Relaxed surfaces of CaZn11Ni8Ge4 (Imm2)

Miller indices refer to the conventional cell with roughly a = 7.9 Å, b = 7.6 Å, c = 10.8 Å. A slab's termination, or an adsorbate's site, needn't be the most stable one. Unless it was free, the lattice is the bulk crystal's, which may come from another functional.

A (110) slab (4 Ca, 16 Ge, 32 Ni and 44 Zn atoms), relaxed in RPBE with the first 66 atoms held:
96
Lattice="7.8699 0 0 -0.5066 15.7316 0 0 0 26.2935" pbc="T T F"
Ca 6.414 6.809 6.105
Zn 1.634 6.325 6.531
Zn 1.315 8.926 6.59
Zn 1.313 14.208 6.764
Zn 3.72 7.754 7.213
Ni 3.916 5.203 7.318
Ge 1.943 3.721 7.42
Ni 3.664 10.3 7.436
Ge 1.608 11.546 7.38
Ni 3.534 13.025 7.368
Zn 3.573 15.623 7.373
Ni 4.012 2.488 7.543
Ge 5.953 3.861 7.483
Ge 5.627 11.671 7.531
Ni 0.002 5.127 8.117
Ni -0.285 10.266 8.113
Ni -0.002 2.479 8.177
Ni -0.31 12.937 8.166
Zn -0.468 15.577 8.196
Zn -0.013 7.672 8.589
Zn 2.301 1.276 8.847
Zn 5.631 1.312 9.047
Zn 5.351 9.145 8.971
Zn 5.252 14.066 8.958
Zn 2.381 6.175 9.138
Zn 5.449 6.212 9.066
Zn 2.348 9.137 9.137
Zn 2.172 14.039 9.234
Zn 3.921 3.94 9.567
Zn 3.668 11.806 9.567
Ni 1.397 3.819 9.962
Ni 1.144 11.685 9.962
Ni 6.474 3.61 10.058
Ni 6.22 11.476 10.058
Ge 0.253 1.791 10.507
Ge 0 9.656 10.507
Ge -0.119 5.631 10.586
Ge -0.373 13.497 10.586
Ni 6.479 7.696 10.845
Ni 6.226 15.562 10.845
Ni 1.4 7.649 10.923
Ni 1.147 15.515 10.923
Zn 3.993 7.538 11.156
Zn 3.739 15.404 11.156
Zn 2.492 5.324 11.717
Zn 2.239 13.19 11.717
Ca 2.908 2.374 11.897
Zn 5.228 4.77 11.897
Ca 2.654 10.239 11.897
Zn 4.975 12.636 11.897
Zn 5.87 2.053 12.077
Zn 5.617 9.919 12.077
Zn 0.165 3.624 12.638
Zn -0.088 11.49 12.638
Ni 0.359 1.037 12.871
Ni 0.242 6.115 12.948
Ni 0.105 8.903 12.871
Ni -0.011 13.981 12.948
Ge 6.008 7.319 13.208
Ge 5.754 15.185 13.208
Ge 2.157 7.568 13.286
Ge 1.904 15.433 13.286
Ni 4.029 5.978 13.736
Ni 3.775 13.844 13.736
Ni 4.401 0.911 13.831
Ni 4.148 8.777 13.831
Zn 4.451 3.478 14.193
Zn 4.193 11.339 14.183
Zn 6.722 2.005 14.581
Zn 6.456 9.832 14.635
Zn 1.582 9.892 14.642
Zn 6.641 5.054 14.712
Zn 1.73 5.075 14.774
Zn 1.486 12.924 14.805
Zn 1.811 1.739 14.929
Zn 6.462 12.972 14.884
Zn 0.169 7.52 15.206
Ni 2.581 15.186 15.609
Ni 5.228 15.244 15.624
Ni 2.796 7.332 15.697
Ni 5.483 7.417 15.68
Zn -0.025 15.186 15.668
Ni 2.969 3.497 16.247
Ge 4.001 13.281 16.247
Ge 4.216 1.451 16.341
Ge 4.3 5.456 16.319
Ni 2.697 11.255 16.313
Zn 0.407 3.37 16.441
Ge 4.049 9.267 16.421
Ni 5.39 11.261 16.413
Ni 5.712 3.445 16.459
Zn 0.111 11.316 16.522
Zn 6.848 1.187 17.075
Zn 1.406 8.912 17.202
Zn 6.674 9.105 17.253
Ca 7.255 6.005 17.665

A (110) slab (4 Ca, 16 Ge, 32 Ni and 44 Zn atoms), relaxed in RPBE with the first 66 atoms held:
96
Lattice="7.8699 0 0 -0.5066 15.7316 0 0 0 26.2935" pbc="T T F"
Ca 7.256 5.995 6.134
Zn 6.676 9.096 6.536
Zn 1.406 8.911 6.589
Zn 6.845 1.176 6.719
Zn 0.404 3.362 7.345
Ni 5.713 3.439 7.325
Zn 0.109 11.314 7.263
Ge 4.21 1.441 7.438
Ge 4.052 9.257 7.355
Ni 5.393 11.254 7.363
Ni 2.962 3.493 7.525
Ge 4.297 5.45 7.475
Ni 2.69 11.245 7.46
Ge 3.995 13.274 7.547
Ni 2.796 7.328 8.097
Ni 5.483 7.41 8.113
Zn -0.029 15.18 8.146
Ni 2.578 15.183 8.186
Ni 5.224 15.237 8.171
Zn 0.169 7.517 8.587
Zn 1.813 1.741 8.863
Zn 6.452 12.962 8.915
Zn 1.73 5.07 9.015
Zn 1.489 12.915 8.989
Zn 6.627 5.046 9.091
Zn 1.583 9.892 9.148
Zn 6.727 2.003 9.21
Zn 6.458 9.827 9.153
Zn 4.441 3.437 9.567
Zn 4.188 11.303 9.567
Ni 4.401 0.911 9.962
Ni 4.148 8.777 9.962
Ni 4.029 5.978 10.058
Ni 3.775 13.844 10.058
Ge 2.157 7.568 10.507
Ge 1.904 15.433 10.507
Ge 6.008 7.319 10.586
Ge 5.754 15.185 10.586
Ni 0.242 6.115 10.845
Ni -0.011 13.981 10.845
Ni 0.359 1.037 10.923
Ni 0.105 8.903 10.923
Zn 0.165 3.624 11.156
Zn -0.088 11.49 11.156
Zn 5.87 2.053 11.717
Zn 5.617 9.919 11.717
Ca 2.908 2.374 11.897
Zn 5.228 4.77 11.897
Ca 2.654 10.239 11.897
Zn 4.975 12.636 11.897
Zn 2.492 5.324 12.077
Zn 2.239 13.19 12.077
Zn 3.993 7.538 12.638
Zn 3.739 15.404 12.638
Ni 1.4 7.649 12.871
Ni 6.479 7.696 12.948
Ni 1.147 15.515 12.871
Ni 6.226 15.562 12.948
Ge -0.119 5.631 13.208
Ge -0.373 13.497 13.208
Ge 0.253 1.791 13.286
Ge 0 9.656 13.286
Ni 6.474 3.61 13.736
Ni 6.22 11.476 13.736
Ni 1.397 3.819 13.831
Ni 1.144 11.685 13.831
Zn 3.957 4.004 14.167
Zn 3.709 11.757 14.204
Zn 2.194 14.022 14.545
Zn 5.638 1.312 14.733
Zn 2.374 6.185 14.66
Zn 5.462 6.239 14.744
Zn 2.35 9.138 14.657
Zn 5.359 9.145 14.829
Zn 5.255 14.058 14.825
Zn 2.295 1.27 14.945
Zn -0.006 7.678 15.205
Ni 0 2.484 15.617
Ni -0.307 12.936 15.626
Zn -0.471 15.576 15.594
Ni 0.009 5.134 15.678
Ni -0.279 10.267 15.683
Ni 4.019 2.51 16.196
Ge 1.955 3.73 16.349
Ge 5.959 3.873 16.307
Ge 5.635 11.669 16.273
Ni 3.669 10.298 16.362
Ge 1.617 11.549 16.403
Ni 3.544 13.017 16.408
Zn 3.58 15.629 16.395
Ni 3.921 5.207 16.462
Zn 3.724 7.756 16.583
Zn 1.324 14.217 17.01
Zn 1.321 8.928 17.208
Zn 1.64 6.326 17.272
Ca 6.424 6.824 17.692

A (110) slab with O added as an adsorbate (4 Ca, 16 Ge, 32 Ni, 1 O and 44 Zn atoms), relaxed in RPBE with the first 66 atoms held:
97
Lattice="7.8699 0 0 -0.5066 15.7316 0 0 0 26.2935" pbc="T T F"
Ca 7.256 5.995 6.134
Zn 6.676 9.096 6.536
Zn 1.406 8.911 6.589
Zn 6.845 1.176 6.719
Zn 0.404 3.362 7.345
Ni 5.713 3.439 7.325
Zn 0.109 11.314 7.263
Ge 4.21 1.441 7.438
Ge 4.052 9.257 7.355
Ni 5.393 11.254 7.363
Ni 2.962 3.493 7.525
Ge 4.297 5.45 7.475
Ni 2.69 11.245 7.46
Ge 3.995 13.274 7.547
Ni 2.796 7.328 8.097
Ni 5.483 7.41 8.113
Zn -0.029 15.18 8.146
Ni 2.578 15.183 8.186
Ni 5.224 15.237 8.171
Zn 0.169 7.517 8.587
Zn 1.813 1.741 8.863
Zn 6.452 12.962 8.915
Zn 1.73 5.07 9.015
Zn 1.489 12.915 8.989
Zn 6.627 5.046 9.091
Zn 1.583 9.892 9.148
Zn 6.727 2.003 9.21
Zn 6.458 9.827 9.153
Zn 4.441 3.437 9.567
Zn 4.188 11.303 9.567
Ni 4.401 0.911 9.962
Ni 4.148 8.777 9.962
Ni 4.029 5.978 10.058
Ni 3.775 13.844 10.058
Ge 2.157 7.568 10.507
Ge 1.904 15.433 10.507
Ge 6.008 7.319 10.586
Ge 5.754 15.185 10.586
Ni 0.242 6.115 10.845
Ni -0.011 13.981 10.845
Ni 0.359 1.037 10.923
Ni 0.105 8.903 10.923
Zn 0.165 3.624 11.156
Zn -0.088 11.49 11.156
Zn 5.87 2.053 11.717
Zn 5.617 9.919 11.717
Ca 2.908 2.374 11.897
Zn 5.228 4.77 11.897
Ca 2.654 10.239 11.897
Zn 4.975 12.636 11.897
Zn 2.492 5.324 12.077
Zn 2.239 13.19 12.077
Zn 3.993 7.538 12.638
Zn 3.739 15.404 12.638
Ni 1.4 7.649 12.871
Ni 6.479 7.696 12.948
Ni 1.147 15.515 12.871
Ni 6.226 15.562 12.948
Ge -0.119 5.631 13.208
Ge -0.373 13.497 13.208
Ge 0.253 1.791 13.286
Ge 0 9.656 13.286
Ni 6.474 3.61 13.736
Ni 6.22 11.476 13.736
Ni 1.397 3.819 13.831
Ni 1.144 11.685 13.831
Zn 3.959 4.041 14.155
Zn 3.705 11.742 14.211
Zn 2.208 14.022 14.536
Zn 5.638 1.319 14.712
Zn 2.327 6.183 14.686
Zn 2.3 9.154 14.685
Zn 5.504 6.251 14.791
Zn 5.351 9.184 14.776
Zn 5.252 14.044 14.81
Zn 2.301 1.269 14.938
Zn -0.021 7.685 15.18
Ni -0.014 2.486 15.615
Ni -0.321 12.946 15.626
Zn -0.486 15.58 15.58
Ni 0.029 5.141 15.67
Ni -0.275 10.277 15.675
Ni 4.042 2.528 16.173
Ge 5.966 3.929 16.308
Ge 5.628 11.65 16.266
Ge 1.953 3.691 16.35
Ni 3.642 10.273 16.383
Ge 1.611 11.58 16.401
Ni 3.549 13.016 16.409
Zn 3.59 15.638 16.385
Ni 3.889 5.205 16.455
Zn 3.822 7.737 16.48
Zn 1.314 14.243 16.992
Zn 1.319 9.035 17.263
Zn 1.775 6.205 17.391
Ca 6.643 7.001 17.848
O 0.766 7.537 18.418

A (110) slab with O added as an adsorbate (4 Ca, 16 Ge, 32 Ni, 1 O and 44 Zn atoms), relaxed in RPBE with the first 66 atoms held:
97
Lattice="7.8699 0 0 -0.5066 15.7316 0 0 0 26.2935" pbc="T T F"
Ca 6.414 6.809 6.105
Zn 1.634 6.325 6.531
Zn 1.315 8.926 6.59
Zn 1.313 14.208 6.764
Zn 3.72 7.754 7.213
Ni 3.916 5.203 7.318
Ge 1.943 3.721 7.42
Ni 3.664 10.3 7.436
Ge 1.608 11.546 7.38
Ni 3.534 13.025 7.368
Zn 3.573 15.623 7.373
Ni 4.012 2.488 7.543
Ge 5.953 3.861 7.483
Ge 5.627 11.671 7.531
Ni 0.002 5.127 8.117
Ni -0.285 10.266 8.113
Ni -0.002 2.479 8.177
Ni -0.31 12.937 8.166
Zn -0.468 15.577 8.196
Zn -0.013 7.672 8.589
Zn 2.301 1.276 8.847
Zn 5.631 1.312 9.047
Zn 5.351 9.145 8.971
Zn 5.252 14.066 8.958
Zn 2.381 6.175 9.138
Zn 5.449 6.212 9.066
Zn 2.348 9.137 9.137
Zn 2.172 14.039 9.234
Zn 3.921 3.94 9.567
Zn 3.668 11.806 9.567
Ni 1.397 3.819 9.962
Ni 1.144 11.685 9.962
Ni 6.474 3.61 10.058
Ni 6.22 11.476 10.058
Ge 0.253 1.791 10.507
Ge 0 9.656 10.507
Ge -0.119 5.631 10.586
Ge -0.373 13.497 10.586
Ni 6.479 7.696 10.845
Ni 6.226 15.562 10.845
Ni 1.4 7.649 10.923
Ni 1.147 15.515 10.923
Zn 3.993 7.538 11.156
Zn 3.739 15.404 11.156
Zn 2.492 5.324 11.717
Zn 2.239 13.19 11.717
Ca 2.908 2.374 11.897
Zn 5.228 4.77 11.897
Ca 2.654 10.239 11.897
Zn 4.975 12.636 11.897
Zn 5.87 2.053 12.077
Zn 5.617 9.919 12.077
Zn 0.165 3.624 12.638
Zn -0.088 11.49 12.638
Ni 0.359 1.037 12.871
Ni 0.242 6.115 12.948
Ni 0.105 8.903 12.871
Ni -0.011 13.981 12.948
Ge 6.008 7.319 13.208
Ge 5.754 15.185 13.208
Ge 2.157 7.568 13.286
Ge 1.904 15.433 13.286
Ni 4.029 5.978 13.736
Ni 3.775 13.844 13.736
Ni 4.401 0.911 13.831
Ni 4.148 8.777 13.831
Zn 4.467 3.489 14.187
Zn 4.185 11.328 14.187
Zn 6.722 2.01 14.576
Zn 1.739 5.065 14.746
Zn 6.463 9.793 14.658
Zn 1.584 9.853 14.667
Zn 6.664 5.089 14.775
Zn 1.521 12.908 14.753
Zn 6.402 12.968 14.829
Zn 1.805 1.745 14.937
Zn 0.177 7.5 15.171
Zn -0.033 15.159 15.622
Ni 2.577 15.188 15.605
Ni 5.219 15.245 15.621
Ni 2.799 7.308 15.688
Ni 5.498 7.418 15.666
Ni 2.975 3.518 16.241
Ge 3.991 13.27 16.247
Ge 4.211 1.459 16.331
Ge 4.333 5.466 16.331
Ni 2.676 11.229 16.33
Zn 0.4 3.412 16.446
Ge 4.036 9.247 16.414
Ni 5.39 11.238 16.419
Zn 0.096 11.39 16.45
Ni 5.708 3.427 16.451
Zn 6.868 1.179 17.057
Zn 1.516 8.869 17.261
Zn 6.549 9.204 17.367
Ca 7.481 6.241 17.82
O 0.036 8.261 18.409

A (110) slab with CO added as an adsorbate (1 C, 4 Ca, 16 Ge, 32 Ni, 1 O and 44 Zn atoms), relaxed in RPBE with the first 66 atoms held:
98
Lattice="7.8699 0 0 -0.5066 15.7316 0 0 0 26.2935" pbc="T T F"
Ca 7.256 5.995 6.134
Zn 6.676 9.096 6.536
Zn 1.406 8.911 6.589
Zn 6.845 1.176 6.719
Zn 0.404 3.362 7.345
Ni 5.713 3.439 7.325
Zn 0.109 11.314 7.263
Ge 4.21 1.441 7.438
Ge 4.052 9.257 7.355
Ni 5.393 11.254 7.363
Ni 2.962 3.493 7.525
Ge 4.297 5.45 7.475
Ni 2.69 11.245 7.46
Ge 3.995 13.274 7.547
Ni 2.796 7.328 8.097
Ni 5.483 7.41 8.113
Zn -0.029 15.18 8.146
Ni 2.578 15.183 8.186
Ni 5.224 15.237 8.171
Zn 0.169 7.517 8.587
Zn 1.813 1.741 8.863
Zn 6.452 12.962 8.915
Zn 1.73 5.07 9.015
Zn 1.489 12.915 8.989
Zn 6.627 5.046 9.091
Zn 1.583 9.892 9.148
Zn 6.727 2.003 9.21
Zn 6.458 9.827 9.153
Zn 4.441 3.437 9.567
Zn 4.188 11.303 9.567
Ni 4.401 0.911 9.962
Ni 4.148 8.777 9.962
Ni 4.029 5.978 10.058
Ni 3.775 13.844 10.058
Ge 2.157 7.568 10.507
Ge 1.904 15.433 10.507
Ge 6.008 7.319 10.586
Ge 5.754 15.185 10.586
Ni 0.242 6.115 10.845
Ni -0.011 13.981 10.845
Ni 0.359 1.037 10.923
Ni 0.105 8.903 10.923
Zn 0.165 3.624 11.156
Zn -0.088 11.49 11.156
Zn 5.87 2.053 11.717
Zn 5.617 9.919 11.717
Ca 2.908 2.374 11.897
Zn 5.228 4.77 11.897
Ca 2.654 10.239 11.897
Zn 4.975 12.636 11.897
Zn 2.492 5.324 12.077
Zn 2.239 13.19 12.077
Zn 3.993 7.538 12.638
Zn 3.739 15.404 12.638
Ni 1.4 7.649 12.871
Ni 6.479 7.696 12.948
Ni 1.147 15.515 12.871
Ni 6.226 15.562 12.948
Ge -0.119 5.631 13.208
Ge -0.373 13.497 13.208
Ge 0.253 1.791 13.286
Ge 0 9.656 13.286
Ni 6.474 3.61 13.736
Ni 6.22 11.476 13.736
Ni 1.397 3.819 13.831
Ni 1.144 11.685 13.831
Zn 3.956 4.051 14.142
Zn 3.713 11.757 14.203
Zn 2.22 14.018 14.538
Zn 5.556 1.346 14.636
Zn 2.363 6.209 14.659
Zn 5.46 6.29 14.746
Zn 2.35 9.148 14.654
Zn 2.391 1.334 14.825
Zn 5.35 9.165 14.808
Zn 5.244 14.081 14.842
Zn -0.007 7.693 15.199
Zn -0.349 15.482 15.327
Ni -0.313 12.935 15.631
Ni 0.009 5.16 15.662
Ni -0.278 10.269 15.686
Ni -0.028 2.464 15.794
Ni 4.013 2.558 16.165
Ge 1.987 3.824 16.296
Ge 5.916 3.976 16.253
Ge 5.637 11.665 16.269
Ni 3.67 10.306 16.363
Ge 1.622 11.549 16.394
Ni 3.553 13.019 16.411
Zn 3.547 15.668 16.396
Ni 3.918 5.281 16.474
Zn 3.728 7.792 16.595
Zn 1.335 14.189 16.999
Zn 1.314 8.945 17.217
Zn 1.634 6.364 17.284
C 7.754 1.696 17.38
Ca 6.431 6.874 17.699
O 7.694 1.318 18.479

A (110) slab with CO added as an adsorbate (1 C, 4 Ca, 16 Ge, 32 Ni, 1 O and 44 Zn atoms), relaxed in RPBE with the first 66 atoms held:
98
Lattice="7.8699 0 0 -0.5066 15.7316 0 0 0 26.2935" pbc="T T F"
Ca 6.414 6.809 6.105
Zn 1.634 6.325 6.531
Zn 1.315 8.926 6.59
Zn 1.313 14.208 6.764
Zn 3.72 7.754 7.213
Ni 3.916 5.203 7.318
Ge 1.943 3.721 7.42
Ni 3.664 10.3 7.436
Ge 1.608 11.546 7.38
Ni 3.534 13.025 7.368
Zn 3.573 15.623 7.373
Ni 4.012 2.488 7.543
Ge 5.953 3.861 7.483
Ge 5.627 11.671 7.531
Ni 0.002 5.127 8.117
Ni -0.285 10.266 8.113
Ni -0.002 2.479 8.177
Ni -0.31 12.937 8.166
Zn -0.468 15.577 8.196
Zn -0.013 7.672 8.589
Zn 2.301 1.276 8.847
Zn 5.631 1.312 9.047
Zn 5.351 9.145 8.971
Zn 5.252 14.066 8.958
Zn 2.381 6.175 9.138
Zn 5.449 6.212 9.066
Zn 2.348 9.137 9.137
Zn 2.172 14.039 9.234
Zn 3.921 3.94 9.567
Zn 3.668 11.806 9.567
Ni 1.397 3.819 9.962
Ni 1.144 11.685 9.962
Ni 6.474 3.61 10.058
Ni 6.22 11.476 10.058
Ge 0.253 1.791 10.507
Ge 0 9.656 10.507
Ge -0.119 5.631 10.586
Ge -0.373 13.497 10.586
Ni 6.479 7.696 10.845
Ni 6.226 15.562 10.845
Ni 1.4 7.649 10.923
Ni 1.147 15.515 10.923
Zn 3.993 7.538 11.156
Zn 3.739 15.404 11.156
Zn 2.492 5.324 11.717
Zn 2.239 13.19 11.717
Ca 2.908 2.374 11.897
Zn 5.228 4.77 11.897
Ca 2.654 10.239 11.897
Zn 4.975 12.636 11.897
Zn 5.87 2.053 12.077
Zn 5.617 9.919 12.077
Zn 0.165 3.624 12.638
Zn -0.088 11.49 12.638
Ni 0.359 1.037 12.871
Ni 0.242 6.115 12.948
Ni 0.105 8.903 12.871
Ni -0.011 13.981 12.948
Ge 6.008 7.319 13.208
Ge 5.754 15.185 13.208
Ge 2.157 7.568 13.286
Ge 1.904 15.433 13.286
Ni 4.029 5.978 13.736
Ni 3.775 13.844 13.736
Ni 4.401 0.911 13.831
Ni 4.148 8.777 13.831
Zn 4.2 11.332 14.181
Zn 4.455 3.495 14.252
Zn 6.656 2.034 14.57
Zn 1.799 5.022 14.626
Zn 6.456 9.832 14.627
Zn 1.587 9.896 14.626
Zn 6.648 5.119 14.834
Zn 1.507 12.894 14.77
Zn 6.452 12.941 14.847
Zn 1.876 1.672 14.929
Zn 0.152 7.506 15.239
Ni 5.47 7.398 15.641
Zn -0.007 15.116 15.612
Ni 2.585 15.158 15.608
Ni 5.222 15.211 15.601
Ni 2.764 7.406 15.7
Zn 0.417 3.316 16.193
Ge 4.011 13.262 16.245
Ge 4.235 1.44 16.317
Ni 2.935 3.495 16.277
Ge 4.172 5.498 16.287
Ni 2.715 11.246 16.309
Ge 4.112 9.274 16.417
Ni 5.418 11.259 16.42
Zn 0.112 11.329 16.533
Ni 5.771 3.505 16.711
Zn 6.913 1.089 16.985
Zn 6.749 8.985 17.214
Zn 1.481 9.083 17.212
Ca 1.07 5.947 17.673
C 6.478 4.214 18.149
O 7.081 4.825 18.983

A (110) slab with CO added as an adsorbate (1 C, 4 Ca, 16 Ge, 32 Ni, 1 O and 44 Zn atoms), relaxed in RPBE with the first 66 atoms held:
98
Lattice="7.8699 0 0 -0.5066 15.7316 0 0 0 26.2935" pbc="T T F"
Ca 6.414 6.809 6.105
Zn 1.634 6.325 6.531
Zn 1.315 8.926 6.59
Zn 1.313 14.208 6.764
Zn 3.72 7.754 7.213
Ni 3.916 5.203 7.318
Ge 1.943 3.721 7.42
Ni 3.664 10.3 7.436
Ge 1.608 11.546 7.38
Ni 3.534 13.025 7.368
Zn 3.573 15.623 7.373
Ni 4.012 2.488 7.543
Ge 5.953 3.861 7.483
Ge 5.627 11.671 7.531
Ni 0.002 5.127 8.117
Ni -0.285 10.266 8.113
Ni -0.002 2.479 8.177
Ni -0.31 12.937 8.166
Zn -0.468 15.577 8.196
Zn -0.013 7.672 8.589
Zn 2.301 1.276 8.847
Zn 5.631 1.312 9.047
Zn 5.351 9.145 8.971
Zn 5.252 14.066 8.958
Zn 2.381 6.175 9.138
Zn 5.449 6.212 9.066
Zn 2.348 9.137 9.137
Zn 2.172 14.039 9.234
Zn 3.921 3.94 9.567
Zn 3.668 11.806 9.567
Ni 1.397 3.819 9.962
Ni 1.144 11.685 9.962
Ni 6.474 3.61 10.058
Ni 6.22 11.476 10.058
Ge 0.253 1.791 10.507
Ge 0 9.656 10.507
Ge -0.119 5.631 10.586
Ge -0.373 13.497 10.586
Ni 6.479 7.696 10.845
Ni 6.226 15.562 10.845
Ni 1.4 7.649 10.923
Ni 1.147 15.515 10.923
Zn 3.993 7.538 11.156
Zn 3.739 15.404 11.156
Zn 2.492 5.324 11.717
Zn 2.239 13.19 11.717
Ca 2.908 2.374 11.897
Zn 5.228 4.77 11.897
Ca 2.654 10.239 11.897
Zn 4.975 12.636 11.897
Zn 5.87 2.053 12.077
Zn 5.617 9.919 12.077
Zn 0.165 3.624 12.638
Zn -0.088 11.49 12.638
Ni 0.359 1.037 12.871
Ni 0.242 6.115 12.948
Ni 0.105 8.903 12.871
Ni -0.011 13.981 12.948
Ge 6.008 7.319 13.208
Ge 5.754 15.185 13.208
Ge 2.157 7.568 13.286
Ge 1.904 15.433 13.286
Ni 4.029 5.978 13.736
Ni 3.775 13.844 13.736
Ni 4.401 0.911 13.831
Ni 4.148 8.777 13.831
Zn 4.443 3.502 14.189
Zn 4.243 11.323 14.166
Zn 6.717 2.049 14.567
Zn 1.608 9.849 14.641
Zn 6.474 9.8 14.638
Zn 6.652 5.055 14.709
Zn 1.545 12.814 14.677
Zn 1.863 1.881 14.807
Zn 1.734 5.079 14.766
Zn 6.521 12.961 14.913
Zn 0.185 7.503 15.201
Zn -0.122 15.329 15.323
Ni 5.219 15.244 15.611
Ni 2.807 7.324 15.706
Ni 5.51 7.405 15.683
Ni 2.551 15.152 15.78
Ge 4.087 13.221 16.2
Ge 4.266 1.517 16.259
Ni 2.974 3.53 16.26
Ge 4.313 5.47 16.339
Ni 2.741 11.217 16.283
Ge 4.082 9.234 16.435
Ni 5.44 11.214 16.413
Zn 0.433 3.344 16.479
Ni 5.745 3.484 16.471
Zn 0.161 11.296 16.509
Zn 6.831 1.186 17.057
Zn 1.435 8.898 17.214
Zn 6.717 9.089 17.266
C 1.801 15.036 17.372
Ca 7.315 6 17.67
O 1.421 14.965 18.47

A (110) slab (4 Ca, 16 Ge, 32 Ni and 44 Zn atoms), relaxed in RPBE with the first 66 atoms held:
96
Lattice="7.8699 0 0 -0.5066 15.7316 0 0 0 26.2935" pbc="T T F"
Ca 6.414 6.809 6.105
Zn 1.634 6.325 6.531
Zn 1.315 8.926 6.59
Zn 1.313 14.208 6.764
Zn 3.72 7.754 7.213
Ni 3.916 5.203 7.318
Ge 1.943 3.721 7.42
Ni 3.664 10.3 7.436
Ge 1.608 11.546 7.38
Ni 3.534 13.025 7.368
Zn 3.573 15.623 7.373
Ni 4.012 2.488 7.543
Ge 5.953 3.861 7.483
Ge 5.627 11.671 7.531
Ni 0.002 5.127 8.117
Ni -0.285 10.266 8.113
Ni -0.002 2.479 8.177
Ni -0.31 12.937 8.166
Zn -0.468 15.577 8.196
Zn -0.013 7.672 8.589
Zn 2.301 1.276 8.847
Zn 5.631 1.312 9.047
Zn 5.351 9.145 8.971
Zn 5.252 14.066 8.958
Zn 2.381 6.175 9.138
Zn 5.449 6.212 9.066
Zn 2.348 9.137 9.137
Zn 2.172 14.039 9.234
Zn 3.921 3.94 9.567
Zn 3.668 11.806 9.567
Ni 1.397 3.819 9.962
Ni 1.144 11.685 9.962
Ni 6.474 3.61 10.058
Ni 6.22 11.476 10.058
Ge 0.253 1.791 10.507
Ge 0 9.656 10.507
Ge -0.119 5.631 10.586
Ge -0.373 13.497 10.586
Ni 6.479 7.696 10.845
Ni 6.226 15.562 10.845
Ni 1.4 7.649 10.923
Ni 1.147 15.515 10.923
Zn 3.993 7.538 11.156
Zn 3.739 15.404 11.156
Zn 2.492 5.324 11.717
Zn 2.239 13.19 11.717
Ca 2.908 2.374 11.897
Zn 5.228 4.77 11.897
Ca 2.654 10.239 11.897
Zn 4.975 12.636 11.897
Zn 5.87 2.053 12.077
Zn 5.617 9.919 12.077
Zn 0.165 3.624 12.638
Zn -0.088 11.49 12.638
Ni 0.359 1.037 12.871
Ni 0.242 6.115 12.948
Ni 0.105 8.903 12.871
Ni -0.011 13.981 12.948
Ge 6.008 7.319 13.208
Ge 5.754 15.185 13.208
Ge 2.157 7.568 13.286
Ge 1.904 15.433 13.286
Ni 4.029 5.978 13.736
Ni 3.775 13.844 13.736
Ni 4.401 0.911 13.831
Ni 4.148 8.777 13.831
Zn 4.445 3.492 14.197
Zn 4.21 11.336 14.178
Zn 6.701 2.003 14.574
Zn 1.791 4.961 14.603
Zn 6.458 9.828 14.63
Zn 1.587 9.904 14.616
Zn 1.5 12.906 14.779
Zn 1.818 1.737 14.917
Zn 6.722 5.118 14.907
Zn 6.468 12.961 14.874
Zn 0.176 7.519 15.231
Zn -0.029 15.174 15.625
Ni 2.575 15.176 15.603
Ni 5.224 15.227 15.614
Ni 2.81 7.347 15.694
Ni 5.492 7.393 15.652
Ge 4.004 13.271 16.239
Ge 4.18 1.435 16.349
Ni 2.909 3.508 16.296
Ge 4.278 5.448 16.31
Ni 2.724 11.24 16.297
Zn 0.347 3.322 16.423
Ni 5.64 3.392 16.432
Ge 4.116 9.261 16.412
Ni 5.422 11.259 16.418
Zn 0.121 11.317 16.525
Zn 6.833 1.149 17.061
Zn 6.771 8.983 17.216
Zn 1.507 9.071 17.192
Ca 1.215 5.951 17.613
